Relaxed point defects in Cs2GeAs2 (Ibam)

Each is one defect in a periodic cell, named by the atoms that it adds and removes. Nearby atoms may have rearranged, and its site needn't be the most stable one. Unless it was free, the lattice is the bulk crystal's, which may come from another functional.

One As vacancy (As19Cs20Ge10, charge +3), relaxed in r2SCAN:
49
Lattice="-3.8395 7.3413 9.9634 3.8395 7.3413 -9.9634 -11.5184 7.3413 -3.3211" pbc="T T T"
Ge -7.879 14.916 -11.331
As -8.896 13.279 -9.993
Cs -1.293 9.473 -9.946
Cs -5.047 12.494 -9.87
Ge -7.641 14.607 -8.242
Cs -6.334 9.457 -6.669
Cs -2.563 12.525 -6.663
As -8.877 15.994 -6.661
As -2.633 8.699 -6.633
As -6.414 13.269 -6.646
Cs 1.054 9.546 -6.432
Ge -3.861 7.331 -4.984
Ge -7.64 14.64 -4.981
Cs -10.253 16.643 -3.355
Cs 1.229 5.239 -3.263
As -2.618 5.996 -3.307
As -5.124 8.648 -3.314
Cs -1.413 9.443 -3.262
Cs -8.838 9.569 -3.315
Cs -5.139 12.498 -3.313
As -8.864 13.297 -3.328
As -1.168 13.26 -3.29
As -6.444 16.026 -3.35
Ge -7.641 14.677 -1.664
Ge -3.866 7.336 -1.648
Cs -10.163 12.59 -0.054
Cs -12.756 16.771 -0.073
As -0.925 1.39 -0.009
Cs -1.306 5.213 -0.009
As -5.079 5.973 0.02
As -2.636 8.709 0.016
Cs -6.332 9.506 0.025
Cs -2.675 12.657 0.005
As -6.43 13.329 0.004
As -8.874 16.048 -0.028
As -10.32 8.753 0.055
Ge -3.833 7.316 1.655
Ge -7.675 14.682 1.657
Cs -12.671 12.501 3.185
As -2.556 5.941 3.292
Cs -8.957 9.477 3.323
Cs -5.192 12.53 3.342
As -8.912 13.311 3.31
As -5.038 8.653 3.362
Ge -3.779 7.26 4.912
Cs -6.546 9.585 6.477
As -2.61 8.736 6.58
Cs -10.072 12.461 6.64
Ge -4.001 7.556 8.016

One As vacancy (As19Cs20Ge10, charge +1), relaxed in r2SCAN:
49
Lattice="-3.8395 7.3413 9.9634 3.8395 7.3413 -9.9634 -11.5184 7.3413 -3.3211" pbc="T T T"
Ge -7.719 14.77 -11.836
As -8.829 13.279 -10.165
Cs -1.364 9.515 -9.963
Cs -5.068 12.531 -9.96
Ge -7.633 14.621 -8.455
As -8.859 16 -6.781
As -2.634 8.695 -6.652
Cs 1.249 9.444 -6.656
As -6.425 13.294 -6.744
Cs -6.371 9.463 -6.643
Cs -2.506 12.536 -6.57
Ge -7.653 14.666 -5.083
Ge -3.848 7.348 -4.971
Cs 1.295 5.196 -3.388
Cs -5.14 12.556 -3.354
As -8.885 13.321 -3.405
As -6.473 16.05 -3.4
Cs -10.278 16.695 -3.387
As -2.605 6.017 -3.285
As -5.098 8.684 -3.295
Cs -1.33 9.48 -3.33
Cs -8.944 9.574 -3.311
As -1.145 13.276 -3.114
Ge -7.681 14.686 -1.717
Ge -3.841 7.371 -1.607
As -10.267 8.672 -0.156
As -8.922 16.03 -0.052
As -1.426 1.506 0.001
Cs -1.312 5.24 0.029
Cs -6.353 9.492 0.03
Cs -10.208 12.537 -0.048
Cs -2.707 12.616 0.006
As -6.477 13.333 -0.035
As -5.066 6.02 0.073
As -2.625 8.73 0.074
Cs -12.8 16.798 0.084
Ge -7.698 14.684 1.638
Ge -3.822 7.345 1.758
Cs -8.933 9.438 3.25
Cs -12.748 12.507 3.309
Cs -5.172 12.539 3.336
As -8.905 13.318 3.321
As -2.589 5.959 3.415
As -5.015 8.667 3.477
As -14.095 16.003 3.493
Ge -3.784 7.28 5.138
Cs -6.392 9.467 6.652
Cs -10.045 12.476 6.666
Ge -3.875 7.422 8.529

One As vacancy (As19Cs20Ge10, charge -1), relaxed in r2SCAN:
49
Lattice="-3.8395 7.3413 9.9634 3.8395 7.3413 -9.9634 -11.5184 7.3413 -3.3211" pbc="T T T"
Ge -7.47 14.53 -11.635
Cs -1.229 9.449 -9.939
As -8.969 13.358 -9.876
Cs -5.149 12.609 -9.818
Ge -7.715 14.713 -8.269
As -2.628 8.712 -6.653
Cs -6.448 9.473 -6.651
Cs 1.397 9.451 -6.714
Cs -2.526 12.543 -6.657
Cs -10.207 12.533 -6.613
As -6.47 13.34 -6.588
As -8.948 16.057 -6.557
Ge -3.855 7.354 -5
Ge -7.694 14.693 -4.944
Cs -1.293 9.499 -3.384
As -1.28 13.331 -3.403
As -2.616 6 -3.345
As -5.109 8.69 -3.345
Cs -9.099 9.404 -3.314
Cs -5.109 12.573 -3.307
As -8.9 13.31 -3.277
As -6.471 16.059 -3.28
Cs -10.268 16.753 -3.289
Ge -3.841 7.361 -1.689
Ge -7.678 14.686 -1.63
As -1.121 1.27 -0.007
Cs -1.337 5.141 -0.016
As -5.074 5.991 -0.048
As -2.602 8.718 -0.046
Cs -6.422 9.483 -0.033
Cs -10.216 12.539 -0.01
Cs -2.47 12.645 -0.002
As -6.447 13.326 0.022
As -8.907 16.063 0.01
As -10.313 8.775 0.126
Ge -3.851 7.362 1.616
Ge -7.688 14.693 1.663
As -5.111 8.699 3.245
Cs -12.855 12.562 3.178
As -2.619 6.006 3.254
Cs -1.366 9.519 3.315
Cs -5.105 12.556 3.337
As -8.923 13.332 3.314
Cs -8.954 9.464 3.371
Ge -3.869 7.35 4.948
As -2.636 8.744 6.535
Cs -10.137 12.492 6.63
Cs -6.279 9.43 6.692
Ge -3.628 7.171 8.325

One As vacancy (As19Cs20Ge10, charge +2, atomic moments summing to 0.5 μB), relaxed in r2SCAN:
49
Lattice="-3.8395 7.3413 9.9634 3.8395 7.3413 -9.9634 -11.5184 7.3413 -3.3211" pbc="T T T"
Ge -7.97 15.062 -11.343
As -8.926 13.373 -9.998
Cs -1.255 9.471 -9.947
Cs -5.085 12.55 -9.911
Ge -7.645 14.648 -8.248
Cs -6.369 9.442 -6.682
Cs -2.555 12.534 -6.657
As -6.421 13.274 -6.663
As -2.631 8.702 -6.635
As -8.877 16.008 -6.64
Cs 1.025 9.625 -6.381
Ge -3.861 7.324 -4.994
Ge -7.633 14.64 -4.985
Cs -8.927 9.516 -3.375
Cs -10.259 16.646 -3.352
Cs 1.238 5.217 -3.274
As -2.627 5.979 -3.315
As -5.14 8.638 -3.335
Cs -1.433 9.465 -3.254
Cs -5.117 12.492 -3.328
As -8.853 13.286 -3.332
As -1.203 13.266 -3.336
As -6.42 16.014 -3.35
Ge -3.877 7.333 -1.662
Ge -7.629 14.674 -1.672
As -1.04 1.354 -0.072
Cs -10.173 12.606 -0.067
Cs -1.339 5.188 0.008
As -5.102 5.99 0.01
As -2.641 8.706 -0.002
Cs -6.348 9.525 -0.009
Cs -2.615 12.653 -0.033
As -6.416 13.337 0
As -8.856 16.061 -0.038
As -10.318 8.793 0.06
Ge -7.665 14.689 1.65
Ge -3.856 7.341 1.653
Cs -12.668 12.516 3.148
As -2.575 5.99 3.286
As -5.066 8.675 3.344
Cs -1.299 9.47 3.294
Cs -5.179 12.522 3.337
As -8.9 13.305 3.29
Cs -8.903 9.47 3.368
Ge -3.816 7.284 4.954
As -2.619 8.701 6.599
Cs -6.372 9.447 6.616
Cs -10.068 12.43 6.621
Ge -3.695 7.232 8.211

One Ge vacancy (As20Cs20Ge9, charge -4), relaxed in r2SCAN:
49
Lattice="-3.8395 7.3413 9.9634 3.8395 7.3413 -9.9634 -11.5184 7.3413 -3.3211" pbc="T T T"
Cs -5.552 12.766 -10.248
Cs -1.169 9.5 -9.972
As -9.058 13.086 -9.49
Ge -7.677 14.636 -8.196
Cs 1.718 9.176 -6.961
Cs -2.643 12.6 -6.827
As -2.608 8.792 -6.62
Cs -6.512 9.517 -6.589
As -8.975 15.917 -6.465
As -6.374 13.317 -6.448
Cs -10.182 12.361 -6.306
Ge -3.837 7.417 -4.983
Ge -7.672 14.63 -4.852
As -10.136 20.42 -3.795
As -1.302 13.317 -3.515
As -2.62 6.034 -3.357
Cs -1.161 9.517 -3.372
As -5.066 8.789 -3.345
Cs -10.179 16.831 -3.282
As -6.47 16.05 -3.185
Cs -5.031 12.602 -3.134
As -8.861 13.264 -3.136
Cs -9.388 9.17 -3.003
Ge -3.847 7.404 -1.722
Ge -7.674 14.699 -1.537
As -1.357 1.528 -0.456
Cs -1.349 5.165 -0.066
As -5.107 6.028 -0.121
As -2.604 8.749 -0.08
Cs -6.505 9.499 0.008
Cs -10.167 12.509 0.066
As -6.413 13.37 0.124
As -8.912 16.091 0.081
Cs -2.126 12.766 0.29
As -10.157 8.872 0.457
Ge -3.843 7.356 1.537
Ge -7.671 14.747 1.725
Cs -12.854 12.362 2.99
As -2.652 5.927 3.138
As -5.041 8.712 3.186
Cs -1.338 9.495 3.283
Cs -5.005 12.642 3.384
As -8.9 13.377 3.36
Cs -9.016 9.505 3.607
Ge -3.842 7.291 4.854
Cs -6.337 9.498 6.364
As -2.539 8.577 6.468
Cs -10.351 12.639 6.58
Ge -3.839 7.291 8.198

One Ge vacancy (As20Cs20Ge9, charge -3, atomic moments summing to 0.4 μB), relaxed in r2SCAN:
49
Lattice="-3.8395 7.3413 9.9634 3.8395 7.3413 -9.9634 -11.5184 7.3413 -3.3211" pbc="T T T"
Cs -5.473 12.743 -10.207
Cs -1.194 9.508 -9.974
As -9.007 13.114 -9.56
Ge -7.688 14.634 -8.185
Cs 1.621 9.2 -6.92
Cs -2.632 12.594 -6.804
As -2.602 8.78 -6.62
Cs -6.485 9.513 -6.599
As -6.376 13.331 -6.469
As -8.982 15.92 -6.478
Cs -10.171 12.366 -6.349
Ge -3.837 7.407 -4.983
Ge -7.672 14.638 -4.857
As -10.19 20.45 -3.723
As -1.3 13.33 -3.494
Cs -1.186 9.515 -3.362
As -2.625 6.028 -3.347
As -5.071 8.777 -3.346
Cs -10.192 16.806 -3.281
Cs -5.042 12.595 -3.158
As -8.857 13.261 -3.157
As -6.463 16.059 -3.208
Cs -9.292 9.196 -3.045
Ge -3.854 7.402 -1.714
Ge -7.664 14.698 -1.556
As -1.294 1.502 -0.4
Cs -1.336 5.193 -0.056
As -5.112 6.034 -0.104
As -2.617 8.747 -0.064
Cs -6.482 9.506 0.012
Cs -10.18 12.535 0.058
As -6.407 13.376 0.108
As -8.898 16.089 0.064
Cs -2.209 12.741 0.251
As -10.218 8.846 0.404
Ge -3.851 7.357 1.557
Ge -7.666 14.745 1.717
Cs -12.86 12.369 3.029
As -2.654 5.923 3.157
As -5.049 8.721 3.21
Cs -1.324 9.472 3.283
As -8.895 13.37 3.35
Cs -5.025 12.635 3.387
Cs -8.999 9.498 3.552
Ge -3.844 7.294 4.858
Cs -6.354 9.493 6.417
As -2.533 8.575 6.479
Cs -10.33 12.631 6.577
Ge -3.829 7.29 8.187

One interstitial As atom (As21Cs20Ge10, charge +1), relaxed in r2SCAN:
51
Lattice="-3.8395 7.3413 9.9634 3.8395 7.3413 -9.9634 -11.5184 7.3413 -3.3211" pbc="T T T"
Ge -7.753 14.709 -11.624
Cs -1.327 9.515 -10.014
Cs -5.037 12.464 -10.001
Ge -7.665 14.318 -8.298
Cs 1.023 9.44 -6.848
As -8.936 15.89 -6.807
As 2.562 5.895 -6.699
As -2.642 8.736 -6.66
Cs -6.381 9.432 -6.65
Cs -2.508 12.567 -6.636
As -6.383 13.227 -6.578
Ge -3.841 7.365 -4.994
Ge -7.574 14.714 -4.976
As -8.91 13.43 -3.383
Cs 1.218 5.134 -3.28
As -2.601 6.022 -3.322
As -5.067 8.724 -3.324
Cs -1.334 9.524 -3.339
Cs -8.952 9.561 -3.325
Cs -5.1 12.542 -3.261
As -1.214 13.366 -3.285
As -6.413 16.097 -3.322
Cs -10.23 16.9 -3.317
As -10.268 20.764 -3.262
Ge -3.835 7.374 -1.659
Ge -7.673 14.741 -1.676
Cs -2.567 12.55 -0.055
Cs -10.207 12.694 -0.083
As -1.238 1.416 0.014
Cs -1.319 5.262 0.041
As -5.067 6.02 0.005
As -2.603 8.729 0.004
Cs -6.337 9.52 0.017
As -6.454 13.36 -0.033
As -8.89 16.084 -0.013
As -10.224 8.538 0.168
Ge -3.828 7.367 1.674
As -11.493 10.038 1.661
Ge -7.679 14.698 1.654
As -2.631 5.983 3.333
As -5.014 8.744 3.342
Cs -1.285 9.444 3.327
Cs -5.149 12.566 3.319
As -8.87 13.314 3.313
Cs -12.818 12.68 3.401
Cs -8.673 9.433 3.547
Ge -3.822 7.364 4.995
Cs -10.189 12.594 6.607
As -2.605 8.741 6.663
Cs -6.327 9.522 6.708
Ge -3.829 7.397 8.324

One interstitial As atom (As21Cs20Ge10, charge -1), loosely relaxed in r2SCAN:
51
Lattice="-3.8395 7.3413 9.9634 3.8395 7.3413 -9.9634 -11.5184 7.3413 -3.3211" pbc="T T T"
Ge -7.979 14.604 -11.385
Cs -1.203 9.412 -9.951
Cs -4.888 12.744 -9.681
Ge -7.824 14.738 -8.192
Cs -6.46 9.401 -6.684
Cs -2.433 12.568 -6.652
As -2.631 8.742 -6.643
Cs 1.239 9.717 -6.598
As -6.523 13.307 -6.615
Cs -10.248 12.547 -6.493
As -8.879 16.121 -6.484
As 2.054 6.316 -6.344
Ge -3.839 7.343 -5.009
Ge -7.655 14.678 -4.916
As -1.18 13.314 -3.489
As -2.601 5.978 -3.352
As -5.078 8.684 -3.363
Cs -5.133 12.484 -3.429
Cs -1.214 9.433 -3.314
As -8.859 13.302 -3.261
As -6.317 15.949 -3.276
Cs -10.132 16.761 -3.329
Cs -9.042 9.391 -3.247
As -11.042 19.825 -2.154
Ge -3.83 7.348 -1.716
Ge -7.619 14.673 -1.622
Cs -2.717 12.582 -0.28
As -1.13 1.197 -0.052
As -2.622 8.763 -0.105
Cs -6.398 9.473 -0.058
Cs -10.147 12.598 -0.077
Cs -1.286 5.235 -0.032
As -4.995 5.978 -0.029
As -6.438 13.288 0.03
As -8.808 16.094 0.013
As -10.442 8.708 0.071
Ge -3.807 7.43 1.578
Ge -7.653 14.692 1.664
Cs -12.654 12.493 2.886
As -2.47 6.17 3.187
As -5.084 8.734 3.239
Cs -1.296 9.793 3.186
Cs -8.991 9.464 3.349
Cs -5.183 12.546 3.325
As -8.881 13.307 3.295
Ge -3.784 7.405 4.883
As -13.501 13.242 6.016
As -2.592 8.742 6.556
Cs -6.297 9.453 6.611
Cs -10.139 12.433 6.632
Ge -3.684 7.229 8.186

One interstitial As atom (As21Cs20Ge10, charge -3), loosely relaxed in r2SCAN:
51
Lattice="-3.8395 7.3413 9.9634 3.8395 7.3413 -9.9634 -11.5184 7.3413 -3.3211" pbc="T T T"
Ge -7.803 14.703 -11.647
Cs -1.359 9.427 -10.035
Cs -5.263 12.378 -9.971
Ge -7.687 14.703 -8.312
As -2.766 8.795 -6.732
Cs -10.133 12.395 -6.662
Cs -2.464 12.681 -6.729
As -6.273 13.474 -6.726
As 2.407 6.173 -6.602
Cs 1.367 9.734 -6.58
As -8.965 15.923 -6.616
Cs -6.312 9.882 -6.349
Ge -3.913 7.317 -5.012
Ge -7.546 14.678 -4.986
Cs -1.376 9.463 -3.386
As -8.699 13.157 -3.446
As -1.058 13.295 -3.445
As -6.206 16.026 -3.44
As -2.507 5.965 -3.274
As -5.054 8.706 -3.266
Cs -8.948 9.256 -3.308
Cs -5.048 12.574 -3.288
Cs -10.26 16.556 -3.307
As -10.479 20.53 -3.23
Ge -3.842 7.28 -1.663
Ge -7.753 14.759 -1.671
Cs -10.081 12.196 -0.283
As -5.194 5.957 -0.082
As -2.632 8.717 -0.073
Cs -2.617 12.586 -0.055
Cs -1.276 5.283 0.015
As -10.236 8.584 -0.034
Cs -6.288 9.462 0.049
As -1.417 1.386 0.067
As -6.599 13.356 0.097
As -9.74 15.758 0.155
Ge -3.739 7.271 1.684
As -11.521 14.671 1.664
Ge -8.013 14.733 1.672
Cs -1.464 9.91 3.067
Cs -9.013 9.681 3.251
As -13.416 15.73 3.278
As -1.872 6.312 3.373
As -4.924 8.755 3.397
Cs -5.262 12.678 3.364
As -9.491 13.622 3.352
Cs -12.855 12.193 3.617
Ge -3.502 7.358 4.963
Cs -10.238 12.586 6.644
Cs -6.279 9.417 6.682
Ge -3.766 7.383 8.267

One interstitial As atom (As21Cs20Ge10, charge -2, atomic moments summing to 0.5 μB), loosely relaxed in r2SCAN:
51
Lattice="-3.8395 7.3413 9.9634 3.8395 7.3413 -9.9634 -11.5184 7.3413 -3.3211" pbc="T T T"
Ge -7.76 14.695 -11.646
Cs -1.345 9.401 -9.99
Cs -5.272 12.369 -9.954
Ge -7.683 14.708 -8.31
As -2.771 8.78 -6.717
Cs -10.115 12.387 -6.669
Cs -2.477 12.678 -6.708
As -6.287 13.488 -6.695
As 2.423 6.18 -6.617
Cs 1.384 9.727 -6.62
As -8.98 15.924 -6.625
Cs -6.313 9.882 -6.335
Ge -3.928 7.338 -5.01
Ge -7.591 14.686 -4.977
Cs -1.363 9.47 -3.391
As -8.747 13.175 -3.428
As -1.061 13.301 -3.438
As -6.325 16.042 -3.365
As -2.555 5.975 -3.317
As -5.054 8.709 -3.254
Cs -8.919 9.267 -3.298
Cs -5.08 12.578 -3.279
Cs -10.279 16.59 -3.325
As -10.439 20.531 -3.237
Ge -3.838 7.292 -1.661
Ge -7.784 14.706 -1.641
Cs -10.112 12.175 -0.3
As -2.625 8.715 -0.072
Cs -2.595 12.585 -0.061
As -1.314 1.379 0.008
Cs -1.261 5.267 -0.046
As -5.127 5.963 -0.024
As -10.212 8.577 -0.027
Cs -6.3 9.468 0.062
As -6.601 13.334 0.1
As -9.675 15.758 0.121
As -11.522 14.693 1.633
Ge -3.73 7.311 1.688
Ge -7.997 14.713 1.681
Cs -1.432 9.922 3.03
As -1.949 6.305 3.325
Cs -9.034 9.687 3.287
As -13.45 15.752 3.27
As -4.916 8.755 3.385
Cs -5.231 12.676 3.361
As -9.469 13.613 3.363
Cs -12.846 12.193 3.615
Ge -3.518 7.363 4.961
Cs -6.311 9.398 6.649
Cs -10.243 12.585 6.689
Ge -3.738 7.346 8.259

One interstitial Cs atom (As20Cs21Ge10, charge +1), relaxed in r2SCAN:
51
Lattice="-3.8395 7.3413 9.9634 3.8395 7.3413 -9.9634 -11.5184 7.3413 -3.3211" pbc="T T T"
Ge -7.719 14.7 -11.631
Cs -1.239 9.53 -9.96
Cs -5.175 12.542 -10.007
Ge -7.698 14.687 -8.301
Cs -2.578 12.531 -6.687
As 2.55 6.052 -6.64
As -2.516 8.665 -6.616
Cs 1.298 9.494 -6.649
Cs -10.217 12.536 -6.596
As -6.419 13.385 -6.649
As -8.964 15.989 -6.634
Cs -5.936 9.859 -6.441
Ge -3.798 7.325 -4.967
Ge -7.671 14.699 -4.987
Cs -8.933 9.357 -3.411
As -2.607 5.965 -3.3
As -5.056 8.686 -3.324
Cs -1.339 9.465 -3.291
Cs -5.11 12.624 -3.301
As -8.834 13.302 -3.322
As -1.355 13.381 -3.321
As -6.474 16.095 -3.343
As -10.397 20.635 -3.327
Cs -10.294 16.71 -3.245
Ge -3.86 7.311 -1.665
Ge -7.62 14.71 -1.672
Cs -9.735 12.144 -0.231
As -1.23 1.417 0.006
Cs -1.281 5.227 0.04
As -5.115 5.967 -0.03
As -10.27 8.637 -0.01
As -2.657 8.682 -0.004
Cs -6.371 9.462 -0.033
Cs -2.605 12.622 -0.029
As -6.354 13.386 -0.005
As -8.8 16.088 0.007
Ge -3.918 7.321 1.637
Cs -11.54 14.645 1.638
Ge -7.606 14.696 1.67
Cs -1.785 9.863 3.115
As -2.75 5.938 3.313
As -5.186 8.663 3.294
Cs -9.01 9.489 3.322
As -8.813 13.287 3.32
Cs -5.137 12.539 3.362
Cs -13.324 12.161 3.535
Ge -3.936 7.349 4.97
As -2.729 8.736 6.631
Cs -6.459 9.531 6.628
Cs -10.277 12.567 6.599
Ge -3.925 7.364 8.306

One interstitial Ge atom (As20Cs20Ge11, charge +2), loosely relaxed in r2SCAN:
51
Lattice="-3.8395 7.3413 9.9634 3.8395 7.3413 -9.9634 -11.5184 7.3413 -3.3211" pbc="T T T"
Ge -7.63 14.683 -11.632
Cs -1.361 9.414 -9.933
Cs -5.226 12.384 -9.864
Ge -7.672 14.691 -8.307
As 2.499 6.148 -6.671
As -2.925 8.729 -6.691
Cs 1.451 9.652 -6.726
Cs -10.111 12.372 -6.749
As -9.044 15.893 -6.67
Cs -2.488 12.712 -6.617
As -6.316 13.51 -6.616
Cs -6.332 9.959 -6.286
Ge -4.132 7.425 -4.977
Ge -7.714 14.693 -4.979
As -2.862 5.92 -3.49
Cs -1.341 9.411 -3.486
As -8.897 13.207 -3.414
As -1.013 13.348 -3.392
Cs -10.323 16.701 -3.435
As -5.138 8.738 -3.177
Cs -8.871 9.359 -3.211
Cs -5.128 12.632 -3.241
As -6.608 16.062 -3.225
As -10.291 20.545 -3.241
Ge -3.843 7.286 -1.66
Ge -7.873 14.602 -1.68
Cs -10.11 12.117 -0.294
Cs -1.182 5.21 -0.196
As -1.062 1.373 -0.096
As -2.536 8.728 -0.146
Cs -2.533 12.612 -0.081
As -10.148 8.557 0.019
As -9.406 15.847 -0.008
As -6.666 13.338 0.064
As -4.83 5.913 0.158
Cs -6.33 9.411 0.169
Ge -7.978 14.702 1.632
Ge -3.548 7.406 1.655
Ge -11.495 14.808 1.675
Cs -1.343 9.924 2.974
As -9.505 13.544 3.208
Cs -5.181 12.715 3.292
As -13.613 15.84 3.325
As -2.049 6.177 3.412
As -4.75 8.734 3.362
Cs -9.136 9.684 3.388
Cs -12.943 12.106 3.575
Ge -3.536 7.365 5.001
Cs -6.321 9.408 6.602
Cs -10.344 12.554 6.818
Ge -3.637 7.264 8.315

One interstitial Ge atom (As20Cs20Ge11, charge +1, atomic moments summing to 0.5 μB), relaxed in r2SCAN:
51
Lattice="-3.8395 7.3413 9.9634 3.8395 7.3413 -9.9634 -11.5184 7.3413 -3.3211" pbc="T T T"
Ge -7.673 14.672 -11.626
Cs -1.357 9.397 -9.953
Cs -5.224 12.397 -9.889
Ge -7.674 14.697 -8.307
As -2.837 8.747 -6.706
Cs 1.422 9.655 -6.701
Cs -10.12 12.39 -6.724
As -9.014 15.908 -6.652
As 2.474 6.145 -6.647
Cs -2.449 12.692 -6.637
As -6.293 13.508 -6.644
Cs -6.347 9.934 -6.29
Ge -4.062 7.427 -4.991
Ge -7.676 14.677 -4.986
As -2.771 5.964 -3.446
Cs -1.33 9.427 -3.441
As -8.853 13.188 -3.418
As -1.059 13.34 -3.398
Cs -10.315 16.662 -3.404
Cs -5.093 12.614 -3.264
As -5.116 8.751 -3.207
Cs -8.88 9.325 -3.243
As -6.558 16.042 -3.241
As -10.338 20.525 -3.234
Ge -3.843 7.321 -1.667
Ge -7.84 14.6 -1.667
Cs -10.167 12.161 -0.304
Cs -1.216 5.23 -0.157
As -1.114 1.354 -0.087
As -2.562 8.735 -0.118
Cs -2.572 12.597 -0.056
As -10.18 8.572 0.001
As -9.374 15.819 -0.025
As -4.925 5.962 0.103
Cs -6.347 9.427 0.118
As -6.621 13.332 0.071
Ge -7.948 14.709 1.647
Ge -3.629 7.408 1.663
Ge -11.481 14.74 1.692
Cs -1.314 9.89 2.987
As -2.116 6.229 3.333
Cs -5.213 12.698 3.31
As -9.428 13.589 3.288
As -13.641 15.801 3.341
As -4.842 8.749 3.376
Cs -9.099 9.673 3.366
Cs -12.889 12.147 3.594
Ge -3.562 7.365 4.982
Cs -6.32 9.395 6.617
Cs -10.313 12.574 6.787
Ge -3.673 7.254 8.303

As in place of one Cs atom (As21Cs19Ge10, charge -2), loosely relaxed in r2SCAN:
50
Lattice="-3.8395 7.3413 9.9634 3.8395 7.3413 -9.9634 -11.5184 7.3413 -3.3211" pbc="T T T"
Ge -7.679 14.656 -11.665
Cs -5.155 12.541 -9.952
As -8.9 13.249 -9.99
Cs -1.24 9.506 -9.931
Ge -7.692 14.653 -8.336
Cs 1.337 9.413 -6.691
As -8.878 16.083 -6.695
As -2.493 8.646 -6.633
Cs -10.103 12.392 -6.62
Cs -2.582 12.485 -6.617
As -6.407 13.368 -6.645
Cs -6.743 9.466 -6.11
Ge -3.71 7.282 -4.981
Ge -7.624 14.79 -5.017
As -2.525 5.836 -3.341
As -4.789 8.689 -3.313
Cs -1.174 9.367 -3.304
As -8.855 11.18 -3.321
Cs -5.372 12.459 -3.309
As -1.215 13.212 -3.334
As -9.054 13.505 -3.323
As -6.419 16.169 -3.327
Cs -10.182 16.905 -3.308
As -10.269 20.659 -3.344
Ge -3.705 7.24 -1.665
Ge -7.635 14.802 -1.617
Cs -6.729 9.426 -0.556
As -5.065 5.952 -0.053
Cs -2.575 12.424 -0.073
As -1.378 1.183 -0.029
Cs -1.084 4.973 -0.001
As -2.495 8.566 0.016
As -10.34 8.673 -0.021
Cs -10.084 12.421 -0.048
As -6.415 13.378 0.008
Cs -12.767 16.672 0.031
As -8.88 16.12 0.074
Ge -3.83 7.262 1.625
Ge -7.662 14.724 1.681
Cs -8.892 9.487 3.214
As -2.641 5.868 3.293
As -5.068 8.623 3.258
Cs -5.086 12.474 3.279
Cs -12.781 12.569 3.284
As -8.894 13.362 3.33
Ge -3.871 7.245 4.948
As -2.691 8.644 6.581
Cs -6.41 9.333 6.615
Cs -10.225 12.665 6.619
Ge -3.845 7.302 8.289

As in place of one Cs atom (As21Cs19Ge10, charge -4), relaxed in r2SCAN:
50
Lattice="-3.8395 7.3413 9.9634 3.8395 7.3413 -9.9634 -11.5184 7.3413 -3.3211" pbc="T T T"
Ge -7.791 14.599 -11.6
Cs -1.271 9.565 -9.988
As 2.313 8.46 -9.906
Cs -5.176 12.603 -9.939
As -8.935 13.214 -9.818
Ge -7.705 14.738 -8.291
As -2.413 8.633 -6.698
Cs 1.327 9.409 -6.647
Cs -2.565 12.52 -6.627
As -6.397 13.5 -6.582
As -8.864 16.208 -6.621
Cs -6.319 9.51 -6.476
Cs -9.962 12.451 -6.383
As -9.973 8.99 -5.838
Ge -3.606 7.305 -5.003
Ge -7.647 14.901 -4.942
As -8.669 9.331 -3.863
Cs -6.695 5.901 -3.395
As -2.453 5.855 -3.366
As -4.567 8.813 -3.365
Cs -5.548 12.368 -3.379
As -1.258 13.268 -3.356
Cs -1.045 9.511 -3.318
As -8.944 13.585 -3.304
As -6.387 16.24 -3.29
Cs -10.29 16.882 -3.254
As -10.601 20.413 -3.223
Ge -3.639 7.285 -1.704
Ge -7.677 14.86 -1.66
Cs -6.791 9.373 -0.718
As -5.102 5.992 -0.18
Cs -10.137 12.431 -0.178
Cs -1.174 4.944 -0.06
As -10.342 8.686 -0.059
Cs -2.714 12.381 -0.122
As -6.481 13.367 -0.054
As -2.456 8.57 0.016
As -8.904 16.121 0.094
Ge -3.867 7.264 1.578
Ge -7.628 14.701 1.659
As -2.753 5.722 3.142
As -5.189 8.592 3.14
Cs -8.915 9.563 3.242
Cs -5.039 12.448 3.267
Cs -12.832 12.87 3.349
As -8.824 13.349 3.327
Cs -1.406 9.309 3.619
Ge -3.774 7.298 4.93
Cs -6.282 9.353 6.557
Ge -3.884 7.306 8.375

As in place of one Cs atom (As21Cs19Ge10, charge -1, atomic moments summing to 0.4 μB), relaxed in r2SCAN:
50
Lattice="-3.8395 7.3413 9.9634 3.8395 7.3413 -9.9634 -11.5184 7.3413 -3.3211" pbc="T T T"
Ge -7.653 14.663 -11.673
Cs -5.141 12.534 -9.964
As -8.885 13.256 -10.003
Cs -1.226 9.498 -9.914
Ge -7.687 14.642 -8.351
Cs 1.332 9.409 -6.692
Cs -10.132 12.399 -6.657
As -8.887 16.051 -6.691
As -2.519 8.655 -6.641
Cs -2.567 12.482 -6.636
As -6.421 13.341 -6.647
Cs -6.708 9.42 -6.194
Ge -7.62 14.765 -5.064
Ge -3.727 7.294 -4.98
As -10.266 20.649 -3.353
As -2.536 5.864 -3.34
As -4.825 8.702 -3.318
Cs -1.186 9.391 -3.314
As -8.772 11.17 -3.314
Cs -5.241 12.484 -3.304
As -1.238 13.237 -3.329
As -8.987 13.47 -3.324
As -6.487 16.098 -3.322
Cs -10.212 16.894 -3.308
Ge -3.724 7.261 -1.669
Ge -7.639 14.774 -1.571
Cs -6.649 9.387 -0.441
As -5.053 5.945 -0.056
As -1.302 1.253 -0.029
Cs -1.205 5.044 0.007
As -2.515 8.589 0.013
As -10.315 8.659 -0.015
Cs -10.127 12.425 -0.007
Cs -2.532 12.462 -0.045
As -6.43 13.357 0.011
Cs -12.8 16.692 0.028
As -8.901 16.079 0.068
Ge -3.837 7.272 1.627
Ge -7.672 14.705 1.698
Cs -8.891 9.488 3.205
As -2.647 5.878 3.294
As -5.086 8.628 3.254
Cs -5.092 12.475 3.288
Cs -12.807 12.565 3.284
As -8.898 13.346 3.341
Ge -3.885 7.255 4.944
As -2.692 8.646 6.572
Cs -6.408 9.362 6.61
Cs -10.239 12.671 6.618
Ge -3.836 7.311 8.285
